Relaxed crystal structures

SrCoSb2S5 (P4/mbm), relaxed in r2SCAN:
{"group": "P4/mbm", "cell": {"a": 7.032, "c": 8.412}, "sites": [["Sr", "2c", 0, 0.5, 0.5], ["Co", "2d", 0, 0.5, 0], ["Sb", "4e", 0, 0, 0.1851], ["S", "2b", 0, 0, 0.5], ["S", "8k", 0.158, 0.658, 0.1905]]}

SrCoSb2S5 (I4/mcm), relaxed in r2SCAN:
{"group": "I4/mcm", "cell": {"a": 7.837, "c": 13.722}, "sites": [["Sr", "4a", 0, 0, 0.25], ["Co", "4b", 0, 0.5, 0.25], ["Sb", "8h", 0.2237, 0.7237, 0], ["S", "4c", 0, 0, 0], ["S", "16l", 0.1659, 0.6659, 0.6536]]}

SrCoSb2S5 (C2/c), relaxed in r2SCAN:
{"group": "C2/c", "cell": {"a": 4.103, "b": 12.556, "c": 16.103, "beta": 91.19}, "sites": [["Sr", "4e", 0, 0.5237, 0.25], ["Co", "4a", 0, 0, 0], ["Sb", "8f", 0.0496, 0.2689, 0.1021], ["S", "4e", 0, 0.1942, 0.25], ["S", "8f", 0.4186, 0.1148, 0.0596], ["S", "8f", 0.4615, 0.4112, 0.1329]]}

SrCoSb2S5 (P21/m), relaxed in r2SCAN:
{"group": "P2_1/m", "cell": {"a": 8.037, "b": 3.881, "c": 14.364, "beta": 95.39}, "sites": [["Sr", "2e", 0.8369, 0.75, 0.124], ["Co", "2e", 0.2787, 0.25, 0.1178], ["Sb", "2e", 0.106, 0.25, 0.3903], ["Sb", "2e", 0.5851, 0.25, 0.3428], ["S", "2e", 0.2089, 0.75, 0.0368], ["S", "2e", 0.0781, 0.25, 0.2221], ["S", "2e", 0.5564, 0.25, 0.1739], ["S", "2e", 0.7924, 0.75, 0.3581], ["S", "2e", 0.3113, 0.75, 0.4109]]}

SrCoSb2S5 (P21), relaxed in r2SCAN:
{"group": "P2_1", "cell": {"a": 4.193, "b": 16.654, "c": 6.826, "beta": 107.06}, "sites": [["Sr", "2a", 0.1461, 0, 0.3723], ["Co", "2a", 0.1366, 0.4847, 0.1545], ["Sb", "2a", 0.1685, 0.8106, 0.8258], ["Sb", "2a", 0.3006, 0.1594, 0.8873], ["S", "2a", 0.0374, 0.3536, 0.9011], ["S", "2a", 0.0903, 0.1711, 0.1909], ["S", "2a", 0.1994, 0.6007, 0.3632], ["S", "2a", 0.2524, 0.3946, 0.4233], ["S", "2a", 0.4495, 0.0172, 0.0063]]}

SrCoSb2S5 (Cmcm), relaxed in r2SCAN:
{"group": "Cmcm", "cell": {"a": 3.883, "b": 13.529, "c": 17.465}, "sites": [["Sr", "4c", 0, 0.2165, 0.25], ["Co", "4c", 0, 0.9668, 0.25], ["Sb", "8f", 0, 0.3589, 0.0467], ["S", "4c", 0, 0.556, 0.25], ["S", "8f", 0, 0.1498, 0.655], ["S", "8f", 0, 0.1785, 0.062]]}

SrCoSb2S5 (P21/c), relaxed in r2SCAN:
{"group": "P2_1/c", "cell": {"a": 4.071, "b": 9.697, "c": 22.447, "beta": 97.03}, "sites": [["Sr", "4e", 0.2294, 0.0791, 0.2238], ["Co", "4e", 0.1469, 0.1233, 0.6238], ["Sb", "4e", 0.2573, 0.2354, 0.8789], ["Sb", "4e", 0.3264, 0.6487, 0.4553], ["S", "4e", 0.0674, 0.1718, 0.524], ["S", "4e", 0.1092, 0.5339, 0.5909], ["S", "4e", 0.1781, 0.5913, 0.1636], ["S", "4e", 0.2686, 0.14, 0.7798], ["S", "4e", 0.3357, 0.7406, 0.8532]]}

SrCoSb2S5 (P-1), relaxed in r2SCAN:
{"group": "P-1", "cell": {"a": 9.807, "b": 3.913, "c": 11.958, "alpha": 90.14, "beta": 103.03, "gamma": 90.3}, "sites": [["Sr", "2i", 0.289, 0.2495, 0.0276], ["Co", "2i", 0.0476, 0.2469, 0.2093], ["Sb", "2i", 0.7069, 0.773, 0.2916], ["Sb", "2i", 0.3243, 0.7543, 0.3866], ["S", "2i", 0.1218, 0.7481, 0.1406], ["S", "2i", 0.8121, 0.2529, 0.1735], ["S", "2i", 0.1562, 0.2483, 0.4029], ["S", "2i", 0.5065, 0.7528, 0.1363], ["S", "2i", 0.5734, 0.2508, 0.3989]]}

SrCoSb2S5 (P212121), relaxed in r2SCAN:
{"group": "P2_12_12_1", "cell": {"a": 22.525, "b": 4.048, "c": 9.133}, "sites": [["Sr", "4a", 0.2104, 0.4927, 0.9836], ["Co", "4a", 0.0742, 0.5099, 0.2509], ["Sb", "4a", 0.133, 0.0403, 0.5905], ["Sb", "4a", 0.0351, 0.0527, 0.9361], ["S", "4a", 0.1568, 0.4941, 0.4111], ["S", "4a", 0.0961, 0.4747, 0.7997], ["S", "4a", 0.9852, 0.446, 0.1129], ["S", "4a", 0.2312, 0.0082, 0.7035], ["S", "4a", 0.1147, -0.0046, 0.1175]]}

SrCoSb2S5 (P21/c), relaxed in r2SCAN:
{"group": "P2_1/c", "cell": {"a": 8.829, "b": 9.415, "c": 22.505, "beta": 84.95}, "sites": [["Sr", "4e", 0.1015, 0.5948, 0.2203], ["Sr", "4e", 0.6248, 0.6153, 0.2228], ["Co", "4e", 0.1669, 0.9044, 0.1259], ["Co", "4e", 0.5901, 0.0578, 0.0404], ["Sb", "4e", 0.3905, 0.6683, 0.0518], ["Sb", "4e", 0.9093, 0.6788, 0.0576], ["Sb", "4e", 0.3697, 0.2982, 0.1282], ["Sb", "4e", 0.866, 0.3103, 0.1174], ["S", "4e", 0.2071, 0.8523, 0.0229], ["S", "4e", 0.5985, 0.8329, 0.0089], ["S", "4e", 0.1632, 0.1286, 0.1632], ["S", "4e", 0.5898, 0.1364, 0.1358], ["S", "4e", 0.3649, 0.7629, 0.1525], ["S", "4e", 0.9234, 0.8103, 0.1515], ["S", "4e", 0.0888, 0.4908, 0.0835], ["S", "4e", 0.692, 0.5111, 0.0917], ["S", "4e", 0.3729, 0.4042, 0.2265], ["S", "4e", 0.8517, 0.3769, 0.2207]]}

SrCoSb2S5 (P21/c), relaxed in r2SCAN:
{"group": "P2_1/c", "cell": {"a": 8.676, "b": 8.878, "c": 23.457, "beta": 99.15}, "sites": [["Sr", "4e", 0.2327, 0.6543, 0.22], ["Sr", "4e", 0.7344, 0.6746, 0.2146], ["Co", "4e", 0.2133, 0.913, 0.1054], ["Co", "4e", 0.6232, 0.048, 0.0463], ["Sb", "4e", 0.4027, 0.6521, 0.0406], ["Sb", "4e", 0.9156, 0.6655, 0.0519], ["Sb", "4e", 0.4526, 0.3011, 0.1344], ["Sb", "4e", 0.951, 0.3003, 0.128], ["S", "4e", 0.1976, 0.8485, 0.0076], ["S", "4e", 0.5928, 0.8219, 0.0012], ["S", "4e", 0.2361, 0.1334, 0.1536], ["S", "4e", 0.6653, 0.1128, 0.1428], ["S", "4e", 0.4346, 0.7711, 0.135], ["S", "4e", 0.9786, 0.8411, 0.1315], ["S", "4e", 0.1333, 0.4926, 0.0929], ["S", "4e", 0.731, 0.5077, 0.0977], ["S", "4e", 0.5012, 0.4011, 0.2324], ["S", "4e", 0.9905, 0.3897, 0.2281]]}

SrCoSb2S5 (P212121), relaxed in r2SCAN+rVV10:
{"group": "P2_12_12_1", "cell": {"a": 22.424, "b": 3.985, "c": 9.069}, "sites": [["Sr", "4a", 0.2094, 0.4965, 0.9809], ["Co", "4a", 0.074, 0.5095, 0.2482], ["Sb", "4a", 0.1336, 0.0292, 0.5865], ["Sb", "4a", 0.0334, 0.0456, 0.9325], ["S", "4a", 0.1581, 0.4954, 0.4064], ["S", "4a", 0.0945, 0.4822, 0.7955], ["S", "4a", 0.984, 0.459, 0.1111], ["S", "4a", 0.2317, 0.0046, 0.7036], ["S", "4a", 0.1143, 0.9986, 0.1143]]}

SrCoSb2S5 (P21/c), relaxed in r2SCAN:
{"group": "P2_1/n", "cell": {"a": 8.677, "b": 23.147, "c": 8.848, "beta": 89.07}, "sites": [["Sr", "4e", 0.1347, 0.2197, 0.6591], ["Sr", "4e", 0.6487, 0.2133, 0.6821], ["Co", "4e", 0.1649, 0.1045, 0.9165], ["Co", "4e", 0.6062, 0.047, 0.0473], ["Sb", "4e", 0.386, 0.0412, 0.6535], ["Sb", "4e", 0.8918, 0.0503, 0.6658], ["Sb", "4e", 0.3943, 0.134, 0.303], ["Sb", "4e", 0.8987, 0.1295, 0.3023], ["S", "4e", 0.1929, 0.007, 0.8512], ["S", "4e", 0.5912, 0.0011, 0.821], ["S", "4e", 0.1716, 0.1547, 0.1353], ["S", "4e", 0.6046, 0.1434, 0.1133], ["S", "4e", 0.3743, 0.1354, 0.7743], ["S", "4e", 0.918, 0.1282, 0.847], ["S", "4e", 0.0929, 0.0945, 0.4945], ["S", "4e", 0.6885, 0.0971, 0.5115], ["S", "4e", 0.399, 0.2322, 0.4043], ["S", "4e", 0.8907, 0.2288, 0.3966]]}

SrCoSb2S5 (P21/c), relaxed in r2SCAN:
{"group": "P2_1/c", "cell": {"a": 7.959, "b": 11.658, "c": 19.613, "beta": 101.17}, "sites": [["Sr", "4e", 0.0235, 0.0369, 0.2918], ["Sr", "4e", 0.4112, 0.6288, 0.5881], ["Co", "4e", 0.1533, 0.5266, 0.0501], ["Co", "4e", 0.3542, 0.0344, 0.4503], ["Sb", "4e", 0.1118, 0.0755, 0.9259], ["Sb", "4e", 0.1922, 0.1989, 0.1225], ["Sb", "4e", 0.2933, 0.7145, 0.3641], ["Sb", "4e", 0.4701, 0.5904, 0.1992], ["S", "4e", 0.0232, 0.7361, 0.7857], ["S", "4e", 0.0935, 0.6237, 0.4673], ["S", "4e", 0.0975, 0.5689, 0.9369], ["S", "4e", 0.2027, 0.672, 0.1295], ["S", "4e", 0.2128, 0.0094, 0.1752], ["S", "4e", 0.2805, 0.5045, 0.332], ["S", "4e", 0.3276, 0.1757, 0.3672], ["S", "4e", 0.364, 0.1103, 0.022], ["S", "4e", 0.409, 0.0745, 0.5635], ["S", "4e", 0.4994, 0.2411, 0.7201]]}
